Relaxed structures from a DFT study of these cases:
- bis(ethylcyclopentadienyl)ruthenium adsorbed on a full inhibitor layer of methanesulfonic acid (bound by MeSO3H + OH* → CH3SO3* + H2O; 0.7 per nm²) on methylated amorphous SiO2 (a model of SiOCH), with 2.8 Si-CH3 and 1.4 OH per nm²
- the reaction O-H* + Ru(EtCp)2 → O-Ru(EtCp)* + EtCpH (Ru(EtCp)2 = bis(ethylcyclopentadienyl)ruthenium) at a full inhibitor layer of methanesulfonic acid (bound by MeSO3H + OH* → CH3SO3* + H2O; 0.7 per nm²) on methylated amorphous SiO2 (a model of SiOCH), with 2.8 Si-CH3 and 1.4 OH per nm²
- the reaction [CH3O3S]* + Ru(EtCp)2 → EtCp* + [CH3O3S]Ru(EtCp) (Ru(EtCp)2 = bis(ethylcyclopentadienyl)ruthenium) at a full inhibitor layer of methanesulfonic acid (bound by MeSO3H + OH* → CH3SO3* + H2O; 0.7 per nm²) on methylated amorphous SiO2 (a model of SiOCH), with 2.8 Si-CH3 and 1.4 OH per nm²

They can include metastable forms and reference structures, such as a clean host or a free molecule. Learned potentials proposed many of the starting structures, and made any amorphous part.

A slab (C19H40O58RuSSi29), relaxed in r2SCAN+rVV10 with the first 34 atoms held:
148
Lattice="12.0481 0 0 -0.1842 12.0409 0 0 0 30" pbc="T T F"
H 6.495 8.504 6
H 1.397 2.37 6.221
H 5.891 4.253 6.189
H 11.44 11.547 6.236
O 0.269 11.591 6.618
O 0.771 2.226 6.933
O 8.161 3.645 7.092
H 10.633 4.226 7.212
Si 6.606 3.958 7.436
Si 6.571 8.685 7.449
Si 0.771 0.764 7.654
O 7.192 10.182 7.744
H 2.94 4.14 7.884
Si 9.444 3.98 8.027
O 5.941 2.668 8.148
O 7.549 7.546 8.092
O 5.076 8.57 8.086
O 2.237 0.405 8.21
O 6.488 5.182 8.481
O 9.145 0.083 8.704
O 11.695 0.874 8.784
O 9.067 5.368 8.81
O 3.884 10.753 8.875
O 9.703 2.679 8.951
Si 7.654 6.183 8.968
Si 7.948 10.878 9.001
Si 3.326 0.06 9.346
Si 10.2 1.178 9.301
Si 4.285 9.267 9.312
O 8.806 9.659 9.647
O 2.968 8.441 9.835
O 6.863 11.426 10.101
O 5.329 9.28 10.562
O 2.308 11.819 10.685
Si 3.013 4.296 9.331
O 3.012 5.892 9.463
O 4.476 1.163 9.661
Si 5.366 2.516 9.668
O 4.381 3.744 9.99
O 1.801 3.598 10.156
O 7.303 6.467 10.513
Si 2.854 7.021 10.577
O 6.544 2.641 10.8
O 10.329 1.088 10.906
Si 9.202 9.482 11.214
O 1.415 6.784 11.291
O 10.68 10.024 11.489
O 11.74 3.251 11.57
O 4.144 7.028 11.575
Si 1.315 3.306 11.677
O 9.018 7.969 11.719
Si 7.089 11.469 11.716
Si 10.477 2.326 11.936
O 9.052 3.151 11.886
Si 7.673 7.092 11.949
Si 4.973 8.398 11.919
O 7.93 0.853 12.045
Si 7.579 2.419 12.03
Si 2.016 0.288 12.139
O 8.183 10.362 12.1
O 1.983 1.922 12.217
O 0.319 11.825 12.309
O 6.415 7.971 12.517
O 1.703 4.566 12.65
Si 1.17 6.11 12.752
Si 11.463 10.595 12.778
O 5.868 11.271 12.755
O 3.991 9.224 12.892
O 7.988 5.956 13.024
O 2.774 11.583 13.215
O 0.295 9.342 13.28
O 10.768 1.79 13.43
O 11.71 6.121 13.354
O 7.063 2.766 13.528
H 9.223 3.917 13.704
O 1.945 7.157 13.739
O 10.44 11.213 13.913
Si 3.357 10.272 13.962
Si 1.151 8.462 14.341
Si 5.947 11.263 14.423
Si 10.255 0.664 14.456
O 9.205 4.299 14.592
Si 8.506 5.779 14.561
H 8.249 10.337 14.705
O 8.715 0.952 14.757
H 6.983 9.121 14.797
O 6.18 0.75 14.935
Si 7.35 1.867 14.895
Si 11.288 6.481 14.924
O 9.703 6.844 14.91
O 2.27 9.484 14.89
O 4.521 10.714 14.964
C 7.248 10.142 15.079
O 1.196 0.374 15.214
O 0.063 7.851 15.376
H 6.258 5.423 15.466
H 11.609 4.149 15.63
C 7.123 6.03 15.737
H 4.157 6.836 15.701
H 6.815 7.078 15.715
O 10.964 0.867 15.945
H 2.729 4.045 16.036
C 11.739 5.131 16.085
H 7.253 10.202 16.17
H 11.539 10.268 16.307
S 0.386 0.476 16.394
H 0.72 5.225 16.439
C 7.34 2.763 16.486
H 2.595 6.871 16.479
H 8.254 3.328 16.649
H 6.48 3.424 16.582
C 3.667 6.79 16.683
H 7.399 5.788 16.764
C 3.416 4.192 16.858
H 11.093 5.171 16.965
H 3.864 8.913 17.054
C -0.058 10.907 17.064
H 7.249 2.006 17.269
C 3.938 5.452 17.304
H 0.921 10.522 17.345
O 0.754 1.373 17.439
C 4.122 7.968 17.532
H 3.744 2.102 17.581
C 3.963 3.155 17.674
H 5.206 7.954 17.676
H 11.345 10.998 17.935
C 4.821 5.176 18.399
H 0.071 3.69 18.478
H 3.656 7.933 18.52
C 4.83 3.765 18.632
Ru 2.814 4.503 18.933
H 0.539 6.34 18.879
H 5.386 5.91 18.951
C 0.693 4.129 19.241
H 5.4 3.252 19.392
C 0.955 5.519 19.447
C 1.443 3.397 20.208
H 1.473 2.322 20.296
H 2.267 7.729 20.381
C 1.867 5.656 20.543
C 2.167 4.335 21.008
H 4.442 6.619 21.027
C 2.31 6.95 21.149
H 2.832 4.086 21.821
C 3.699 6.911 21.771
H 1.58 7.242 21.915
H 3.974 7.885 22.176
H 3.747 6.189 22.588

A slab (C19H40O58RuSSi29), relaxed in r2SCAN+rVV10 with the first 34 atoms held:
148
Lattice="12.0481 0 0 -0.1842 12.0409 0 0 0 30" pbc="T T F"
H 6.495 8.504 6
H 1.397 2.37 6.221
H 5.891 4.253 6.189
H 11.44 11.547 6.236
O 0.269 11.591 6.618
O 0.771 2.226 6.933
O 8.161 3.645 7.092
H 10.633 4.226 7.212
Si 6.606 3.958 7.436
Si 6.571 8.685 7.449
Si 0.771 0.764 7.654
O 7.192 10.182 7.744
H 2.94 4.14 7.884
Si 9.444 3.98 8.027
O 5.941 2.668 8.148
O 7.549 7.546 8.092
O 5.076 8.57 8.086
O 2.237 0.405 8.21
O 6.488 5.182 8.481
O 9.145 0.083 8.704
O 11.695 0.874 8.784
O 9.067 5.368 8.81
O 3.884 10.753 8.875
O 9.703 2.679 8.951
Si 7.654 6.183 8.968
Si 7.948 10.878 9.001
Si 3.326 0.06 9.346
Si 10.2 1.178 9.301
Si 4.285 9.267 9.312
O 8.806 9.659 9.647
O 2.968 8.441 9.835
O 6.863 11.426 10.101
O 5.329 9.28 10.562
O 2.308 11.819 10.685
Si 3.011 4.295 9.331
O 3.011 5.891 9.459
O 4.476 1.162 9.66
Si 5.365 2.515 9.667
O 4.38 3.743 9.991
O 1.797 3.599 10.154
O 7.303 6.465 10.513
Si 2.857 7.02 10.573
O 6.542 2.634 10.799
O 10.326 1.088 10.906
Si 9.199 9.481 11.215
O 1.416 6.789 11.285
O 10.673 10.031 11.499
O 11.737 3.252 11.57
O 4.147 7.023 11.569
Si 1.312 3.307 11.675
O 9.019 7.967 11.718
Si 7.086 11.466 11.716
Si 10.472 2.329 11.935
O 9.045 3.15 11.883
Si 7.676 7.087 11.949
Si 4.975 8.392 11.917
Si 7.574 2.415 12.031
Si 2.012 0.288 12.138
O 7.926 0.849 12.057
O 8.176 10.356 12.1
O 1.981 1.922 12.212
O 0.316 11.824 12.311
O 6.417 7.965 12.516
O 1.703 4.571 12.645
Si 1.168 6.114 12.744
O 5.861 11.263 12.75
Si 11.451 10.604 12.79
O 3.987 9.217 12.888
O 8 5.948 13.02
O 2.773 11.58 13.212
O 11.706 6.126 13.337
O 0.275 9.348 13.301
O 10.753 1.802 13.433
O 7.051 2.766 13.525
H 9.219 3.897 13.721
O 1.939 7.161 13.739
O 10.431 11.232 13.922
Si 3.353 10.266 13.953
Si 1.14 8.46 14.35
Si 5.944 11.255 14.416
Si 10.248 0.683 14.471
O 9.18 4.277 14.609
Si 8.504 5.769 14.561
H 8.253 10.347 14.714
O 8.711 0.981 14.792
H 6.996 9.12 14.789
O 6.174 0.742 14.925
Si 7.33 1.874 14.897
Si 11.294 6.458 14.917
O 9.711 6.819 14.915
O 2.262 9.488 14.886
O 4.52 10.7 14.959
O 1.192 0.524 15.139
C 7.25 10.143 15.077
O 0.059 7.832 15.38
H 11.674 4.114 15.525
H 6.237 5.488 15.469
H 2.898 5.731 15.703
C 7.129 6.058 15.73
H 6.855 7.115 15.71
O 10.966 0.884 15.955
C 11.772 5.075 16.031
H 7.245 10.2 16.168
H 3.858 8.162 16.328
S 0.432 0.622 16.351
H 0.75 5.192 16.388
H 11.725 10.375 16.394
C 7.239 2.781 16.484
H 6.362 3.428 16.529
C 3.554 5.956 16.53
H 8.128 3.374 16.681
H 7.4 5.815 16.759
H 11.123 5.044 16.909
C 4.072 7.245 16.856
C 0.141 11.066 17.095
O 0.778 1.588 17.341
H 7.134 2.03 17.27
H 1.163 10.754 17.306
H 5.016 9.881 17.448
H 3.864 3.959 17.493
C 4.079 5.017 17.467
H 0.178 7.311 17.893
C 4.929 7.116 17.997
H 11.607 11.147 18.01
H 6.746 8.197 18.141
C 4.928 5.732 18.368
Ru 2.905 6.503 18.549
C 5.143 9.59 18.492
C 5.755 8.199 18.616
C 0.801 7.055 18.735
H 0.549 4.833 18.932
H 4.158 9.615 18.961
H 5.774 10.338 18.975
H 5.485 5.303 19.189
C 0.995 5.75 19.284
H 1.663 9.035 19.337
C 1.596 7.968 19.493
H 5.927 7.957 19.669
C 1.909 5.865 20.375
C 2.288 7.24 20.514
H 2.258 5.047 20.987
H 3.646 8.728 21.169
H 4.849 6.504 21.311
C 3.164 7.833 21.573
C 4.217 6.878 22.118
H 2.529 8.178 22.399
H 3.759 6.017 22.607
H 4.851 7.375 22.853

A slab (C19H40O58RuSSi29), relaxed in r2SCAN+rVV10 with the first 34 atoms held:
148
Lattice="12.0481 0 0 -0.1842 12.0409 0 0 0 30" pbc="T T F"
H 6.495 8.504 6
H 1.397 2.37 6.221
H 5.891 4.253 6.189
H 11.44 11.547 6.236
O 0.269 11.591 6.618
O 0.771 2.226 6.933
O 8.161 3.645 7.092
H 10.633 4.226 7.212
Si 6.606 3.958 7.436
Si 6.571 8.685 7.449
Si 0.771 0.764 7.654
O 7.192 10.182 7.744
H 2.94 4.14 7.884
Si 9.444 3.98 8.027
O 5.941 2.668 8.148
O 7.549 7.546 8.092
O 5.076 8.57 8.086
O 2.237 0.405 8.21
O 6.488 5.182 8.481
O 9.145 0.083 8.704
O 11.695 0.874 8.784
O 9.067 5.368 8.81
O 3.884 10.753 8.875
O 9.703 2.679 8.951
Si 7.654 6.183 8.968
Si 7.948 10.878 9.001
Si 3.326 0.06 9.346
Si 10.2 1.178 9.301
Si 4.285 9.267 9.312
O 8.806 9.659 9.647
O 2.968 8.441 9.835
O 6.863 11.426 10.101
O 5.329 9.28 10.562
O 2.308 11.819 10.685
Si 3.011 4.296 9.331
O 3.011 5.893 9.461
O 4.477 1.162 9.66
Si 5.365 2.515 9.668
O 4.379 3.743 9.992
O 1.796 3.6 10.151
O 7.307 6.466 10.515
Si 2.856 7.021 10.575
O 6.543 2.636 10.799
O 10.326 1.09 10.907
Si 9.202 9.484 11.215
O 1.414 6.788 11.287
O 10.677 10.037 11.492
O 11.739 3.252 11.571
O 4.146 7.025 11.571
Si 1.315 3.308 11.675
O 9.025 7.969 11.72
Si 7.087 11.467 11.716
Si 10.473 2.329 11.937
O 9.047 3.151 11.882
Si 4.976 8.394 11.919
Si 7.575 2.418 12.03
Si 7.681 7.089 11.952
Si 2.016 0.292 12.139
O 7.926 0.851 12.056
O 8.18 10.359 12.1
O 1.988 1.926 12.212
O 0.318 11.836 12.311
O 6.419 7.966 12.517
O 1.706 4.572 12.644
Si 1.167 6.113 12.747
Si 11.454 10.611 12.783
O 5.865 11.263 12.753
O 3.989 9.222 12.888
O 8.005 5.951 13.024
O 2.779 11.587 13.212
O 0.285 9.356 13.287
O 10.757 1.802 13.435
O 11.71 6.114 13.352
O 7.051 2.769 13.524
H 9.225 3.897 13.717
O 1.937 7.168 13.734
O 10.429 11.231 13.916
Si 3.356 10.272 13.954
Si 1.143 8.471 14.343
Si 5.948 11.257 14.42
Si 10.248 0.682 14.47
O 9.19 4.276 14.606
Si 8.51 5.766 14.566
H 8.252 10.335 14.694
O 8.71 0.981 14.788
H 6.986 9.12 14.822
O 6.173 0.746 14.926
Si 7.33 1.877 14.896
Si 11.301 6.469 14.928
O 9.716 6.816 14.927
O 2.265 9.494 14.885
O 4.523 10.702 14.963
C 7.255 10.146 15.082
O 1.19 0.458 15.164
O 0.053 7.856 15.37
H 6.24 5.489 15.473
H 11.551 4.144 15.685
C 7.137 6.049 15.738
H 3 6.187 15.717
H 6.87 7.108 15.732
O 10.964 0.879 15.955
C 11.8 5.128 16.081
H 7.273 10.227 16.172
H 0.823 5.173 16.293
H 11.626 10.326 16.336
S 0.416 0.55 16.368
H 4.153 8.511 16.415
C 7.243 2.782 16.485
H 6.365 3.426 16.533
C 3.651 6.337 16.563
H 8.132 3.375 16.679
H 7.408 5.793 16.763
C 4.275 7.569 16.927
H 11.278 5.243 17.034
C 0.055 10.98 17.065
H 7.143 2.029 17.27
H 1.061 10.623 17.282
O 0.779 1.478 17.386
H 3.765 4.302 17.489
C 4.07 5.338 17.494
H 5.242 10.117 17.733
H 0.318 7.798 17.852
H 11.509 11.055 17.973
C 5.086 7.344 18.085
H 6.957 8.322 18.226
C 4.955 5.958 18.429
Ru 3.001 6.904 18.577
C 0.92 7.559 18.716
C 5.987 8.338 18.743
C 5.442 9.762 18.746
H 0.557 5.369 18.999
H 1.874 9.523 19.244
H 6.15 10.451 19.209
H 5.45 5.471 19.258
C 1.049 6.273 19.324
H 4.502 9.807 19.299
C 1.749 8.469 19.443
H 6.185 8.013 19.769
H 3.161 3.883 19.971
H 1.459 3.603 20.322
C 1.957 6.375 20.426
C 2.384 7.74 20.493
C 2.411 3.903 20.763
H 3.07 8.145 21.224
C 2.329 5.291 21.387
H 2.677 3.155 21.512
H 3.288 5.549 21.848
H 1.593 5.28 22.202

A slab (C19H40O58RuSSi29), relaxed in r2SCAN+rVV10 with the first 34 atoms held:
148
Lattice="12.0481 0 0 -0.1842 12.0409 0 0 0 30" pbc="T T F"
H 6.495 8.504 6
H 1.397 2.37 6.221
H 5.891 4.253 6.189
H 11.44 11.547 6.235
O 0.269 11.591 6.618
O 0.771 2.226 6.933
O 8.161 3.645 7.092
H 10.633 4.226 7.212
Si 6.606 3.958 7.436
Si 6.571 8.685 7.449
Si 0.771 0.764 7.654
O 7.192 10.182 7.744
H 2.94 4.14 7.884
Si 9.444 3.98 8.027
O 5.941 2.668 8.148
O 7.549 7.546 8.092
O 5.076 8.57 8.086
O 2.237 0.405 8.21
O 6.488 5.182 8.481
O 9.145 0.083 8.704
O 11.695 0.874 8.784
O 9.067 5.368 8.81
O 3.884 10.753 8.875
O 9.703 2.679 8.951
Si 7.654 6.183 8.968
Si 7.948 10.878 9.001
Si 3.326 0.06 9.346
Si 10.2 1.178 9.301
Si 4.285 9.267 9.312
O 8.806 9.659 9.647
O 2.968 8.441 9.835
O 6.863 11.426 10.101
O 5.329 9.28 10.562
O 2.308 11.819 10.685
Si 3.021 4.287 9.32
O 3.052 5.884 9.44
O 4.477 1.158 9.662
Si 5.362 2.513 9.656
O 4.378 3.735 9.996
O 1.804 3.564 10.114
Si 2.869 7.011 10.548
O 7.341 6.37 10.56
O 6.558 2.655 10.745
O 10.362 1.106 10.906
O 1.409 6.758 11.209
Si 9.178 9.467 11.212
O 10.661 9.986 11.515
Si 1.337 3.29 11.643
O 11.765 3.282 11.568
O 4.132 7.034 11.578
O 9.072 3.201 11.739
O 9.004 7.943 11.652
Si 7.097 11.501 11.723
Si 10.474 2.384 11.904
Si 7.625 2.476 11.942
Si 4.986 8.391 11.92
O 7.941 0.895 12.005
Si 7.705 7.031 11.999
Si 1.967 0.265 12.122
O 8.164 10.361 12.1
O 1.956 1.895 12.208
O 0.283 11.782 12.303
O 6.419 7.933 12.502
O 1.811 4.551 12.577
Si 1.211 6.071 12.664
Si 11.408 10.58 12.81
O 5.896 11.336 12.807
O 4.043 9.232 12.928
O 2.694 11.536 13.2
O 11.76 5.992 13.266
O 8.077 6.089 13.252
O 10.713 1.857 13.418
O 7.107 2.886 13.418
O 0.173 9.323 13.42
O 1.948 7.154 13.643
O 10.372 11.259 13.891
H 10.039 8.319 13.958
Si 3.303 10.252 13.954
H 8.431 9.004 14.092
H 5.469 6.268 14.3
Si 10.177 0.71 14.404
Si 1.102 8.367 14.352
Si 5.835 11.458 14.466
C 9.142 8.345 14.577
O 8.623 0.971 14.67
Si 7.33 1.993 14.775
Si 8.558 6.598 14.786
O 6.053 0.99 14.869
Si 11.54 6.058 14.913
O 2.236 9.412 14.873
O 4.408 10.849 14.954
O 1.104 0.389 15.239
O 9.977 5.826 15.18
C 4.864 6.324 15.192
H 8.083 10.659 15.224
H 0.132 3.761 15.43
O 0.098 7.569 15.365
H 9.418 8.777 15.54
H 6.817 9.454 15.499
C 7.041 10.521 15.479
H 4.506 4.162 15.649
H 1.526 4.836 15.59
H 4.717 8.527 15.551
C 0.454 4.747 15.773
O 10.856 0.9 15.916
C 4.411 5.199 15.932
O 7.514 6.29 15.912
C 4.508 7.522 15.869
H 11.364 10.261 16.129
C 7.551 3.027 16.25
H 8.458 3.63 16.171
S 0.249 0.443 16.39
H 6.73 3.725 16.4
H 6.886 10.905 16.493
H 0.289 4.789 16.852
C 11.797 10.837 16.946
H 7.639 2.377 17.124
C 3.769 5.712 17.099
C 3.802 7.149 17.059
H 3.44 9.982 17.082
Ru 5.845 6.349 17.184
H 0.711 10.419 17.238
H 8.316 8.897 17.418
O 0.596 1.261 17.505
H 2.02 8.047 17.694
H 8.828 6.155 17.759
H 11.119 10.881 17.796
H 3.286 5.12 17.863
C 3.075 8.052 18.004
C 3.58 9.488 18.042
H 4.646 9.528 18.273
H 6.973 9.541 18.341
C 7.808 8.837 18.384
H 7.279 4.123 18.557
C 7.093 5.182 18.639
C 8.176 6.231 18.629
C 7.283 7.456 18.577
H 3.048 10.064 18.801
H 3.085 7.606 19.004
C 5.93 5.717 19.236
C 6.051 7.143 19.19
H 9.106 10.284 19.356
H 8.8 6.208 19.539
H 5.32 7.854 19.548
H 9.662 8.613 19.507
C 8.777 9.252 19.496
H 5.099 5.163 19.646
H 8.302 9.182 20.476

A slab (C12H30O58RuSSi29), relaxed in r2SCAN+rVV10 with the first 34 atoms held:
131
Lattice="12.0481 0 0 -0.1842 12.0409 0 0 0 30" pbc="T T F"
H 6.495 8.504 6
H 1.397 2.37 6.221
H 5.891 4.253 6.189
H 11.44 11.547 6.235
O 0.269 11.591 6.618
O 0.771 2.226 6.933
O 8.161 3.645 7.092
H 10.633 4.226 7.212
Si 6.606 3.958 7.436
Si 6.571 8.685 7.449
Si 0.771 0.764 7.654
O 7.192 10.182 7.744
H 2.94 4.14 7.884
Si 9.444 3.98 8.027
O 5.941 2.668 8.148
O 7.549 7.546 8.092
O 5.076 8.57 8.086
O 2.237 0.405 8.21
O 6.488 5.182 8.481
O 9.145 0.083 8.704
O 11.695 0.874 8.784
O 9.067 5.368 8.81
O 3.884 10.753 8.875
O 9.703 2.679 8.951
Si 7.654 6.183 8.968
Si 7.948 10.878 9.001
Si 3.326 0.06 9.346
Si 10.2 1.178 9.301
Si 4.285 9.267 9.312
O 8.806 9.659 9.647
O 2.968 8.441 9.835
O 6.863 11.426 10.101
O 5.329 9.28 10.562
O 2.308 11.819 10.685
Si 3.027 4.281 9.318
O 3.069 5.878 9.43
O 4.478 1.158 9.661
Si 5.365 2.51 9.66
O 4.385 3.735 10.003
O 1.814 3.544 10.104
O 7.326 6.389 10.538
Si 2.868 7.007 10.533
O 6.547 2.648 10.768
O 10.347 1.096 10.907
O 1.392 6.747 11.156
Si 9.175 9.478 11.217
O 11.769 3.254 11.546
O 10.647 10.017 11.536
Si 1.339 3.274 11.633
O 4.127 7.03 11.569
O 9.068 3.2 11.718
O 9.015 7.953 11.659
Si 7.085 11.5 11.731
Si 10.467 2.38 11.895
Si 4.998 8.378 11.92
O 7.928 0.893 12.039
Si 7.629 2.477 11.956
Si 7.718 7.028 11.968
Si 1.968 0.252 12.13
O 8.145 10.354 12.105
O 1.975 1.888 12.213
O 0.271 11.803 12.316
O 1.787 4.558 12.544
O 6.43 7.905 12.496
Si 1.173 6.074 12.613
Si 11.375 10.622 12.838
O 5.89 11.334 12.824
H 4.696 4.656 12.958
O 4.075 9.203 12.959
O 8.137 5.997 13.122
O 11.723 5.982 13.208
O 2.684 11.486 13.192
O 10.681 1.886 13.421
O 7.141 2.917 13.439
O 0.116 9.37 13.485
O 1.889 7.182 13.576
O 10.324 11.309 13.903
C 4.413 4.716 14
Si 3.309 10.22 13.975
H 9.884 8.357 14.216
H 8.193 8.827 14.2
Si 1.061 8.367 14.347
Si 10.149 0.762 14.434
H 4.483 6.924 14.419
Si 5.821 11.463 14.486
H 4.085 2.563 14.556
Si 8.528 6.407 14.694
C 8.923 8.212 14.713
O 8.608 1.058 14.751
Si 7.279 2.039 14.815
C 4.095 3.602 14.846
C 4.321 5.919 14.774
O 6.028 1.008 14.861
Si 11.531 6.015 14.862
O 2.238 9.366 14.876
O 4.395 10.855 14.97
O 9.973 5.736 15.123
O 1.093 0.447 15.169
H 8.074 10.648 15.228
H 0.143 3.722 15.321
O 0.061 7.529 15.331
H 1.531 4.796 15.493
C 7.036 10.569 15.527
Ru 5.802 4.696 15.562
H 6.764 9.517 15.61
C 0.462 4.702 15.685
O 7.416 5.863 15.676
H 9.025 8.571 15.739
O 10.868 0.956 15.923
C 3.84 4.107 16.147
C 3.985 5.544 16.127
H 11.405 10.341 16.195
S 0.287 0.531 16.354
C 7.467 2.995 16.384
H 8.312 3.683 16.391
H 4.412 8.338 16.376
H 6.928 11.01 16.523
H 0.312 4.717 16.766
H 6.557 3.478 16.851
H 3.598 3.516 17.019
C 11.87 10.944 16.975
H 7.653 2.215 17.133
H 5.708 7.434 17.17
C 4.654 7.713 17.237
H 0.797 10.538 17.239
C 3.777 6.466 17.28
H 2.717 6.758 17.295
O 0.672 1.39 17.423
H 11.229 11.013 17.851
H 4.507 8.32 18.131
H 3.952 5.91 18.206

A slab (C5H22O58SSi29), relaxed in r2SCAN+rVV10 with the first 34 atoms held:
115
Lattice="12.0481 0 0 -0.1842 12.0409 0 0 0 25" pbc="T T F"
H 6.495 8.504 6
H 1.397 2.37 6.221
H 5.891 4.253 6.189
H 11.44 11.547 6.235
O 0.269 11.591 6.618
O 0.771 2.226 6.933
O 8.161 3.645 7.092
H 10.633 4.226 7.212
Si 6.606 3.958 7.436
Si 6.571 8.685 7.449
Si 0.771 0.764 7.654
O 7.192 10.182 7.744
H 2.94 4.14 7.884
Si 9.444 3.98 8.027
O 5.941 2.668 8.148
O 7.549 7.546 8.092
O 5.076 8.57 8.086
O 2.237 0.405 8.21
O 6.488 5.182 8.481
O 9.145 0.083 8.704
O 11.695 0.874 8.784
O 9.067 5.368 8.81
O 3.884 10.753 8.875
O 9.703 2.679 8.951
Si 7.654 6.183 8.968
Si 7.948 10.878 9.001
Si 3.326 0.06 9.347
Si 10.2 1.178 9.301
Si 4.285 9.267 9.312
O 8.806 9.659 9.647
O 2.968 8.441 9.835
O 6.863 11.426 10.101
O 5.329 9.28 10.562
O 2.308 11.819 10.685
Si 3.012 4.297 9.331
O 3.005 5.892 9.464
O 4.474 1.164 9.659
Si 5.363 2.515 9.665
O 4.383 3.746 9.99
O 1.803 3.594 10.155
O 7.313 6.459 10.518
Si 2.851 7.022 10.578
O 6.542 2.627 10.794
O 10.326 1.093 10.907
Si 9.206 9.484 11.213
O 1.411 6.79 11.291
O 10.68 10.034 11.493
O 11.736 3.261 11.56
O 4.145 7.023 11.57
Si 1.312 3.309 11.676
O 9.026 7.97 11.717
Si 7.09 11.466 11.714
Si 10.47 2.341 11.927
O 9.039 3.156 11.879
Si 4.975 8.392 11.917
Si 7.572 2.415 12.025
Si 7.684 7.089 11.95
Si 2.018 0.284 12.143
O 7.93 0.849 12.065
O 8.18 10.356 12.097
O 1.974 1.921 12.217
O 0.326 11.817 12.339
O 6.419 7.959 12.514
O 1.699 4.573 12.647
O 5.862 11.265 12.742
Si 1.163 6.119 12.755
Si 11.442 10.603 12.799
O 3.995 9.219 12.888
O 8.02 5.963 13.034
O 2.787 11.582 13.213
O 0.239 9.343 13.336
O 10.751 1.825 13.428
O 11.701 6.107 13.357
O 7.038 2.772 13.515
H 9.192 3.883 13.747
O 1.925 7.172 13.743
O 10.396 11.256 13.891
Si 3.358 10.263 13.961
Si 1.129 8.471 14.378
Si 5.95 11.252 14.408
Si 10.243 0.7 14.458
O 9.129 4.255 14.637
Si 8.498 5.767 14.58
H 7.061 9.138 14.712
H 8.277 10.403 14.728
O 8.722 1.034 14.819
O 6.181 0.741 14.915
Si 7.318 1.888 14.89
Si 11.314 6.45 14.941
O 2.271 9.485 14.883
O 9.723 6.775 14.975
O 4.533 10.698 14.958
C 7.272 10.153 15.054
O 1.307 0.526 15.263
H 6.203 5.534 15.402
O 0.077 7.805 15.411
H 11.384 4.126 15.736
C 7.092 6.08 15.719
H 6.854 7.145 15.704
O 11.024 0.89 15.911
H 0.882 4.966 15.993
C 11.842 5.067 16.039
H 7.241 10.159 16.146
S 0.376 0.264 16.321
C 7.17 2.794 16.477
H 6.28 3.423 16.489
H 8.04 3.403 16.703
H 7.324 5.809 16.749
O -0.016 10.965 16.767
H 11.571 5.277 17.076
H 7.05 2.041 17.259
H 0.82 2.328 17.35
C 0.745 1.3 17.697
H 1.699 0.952 18.09
H 12.007 1.185 18.439
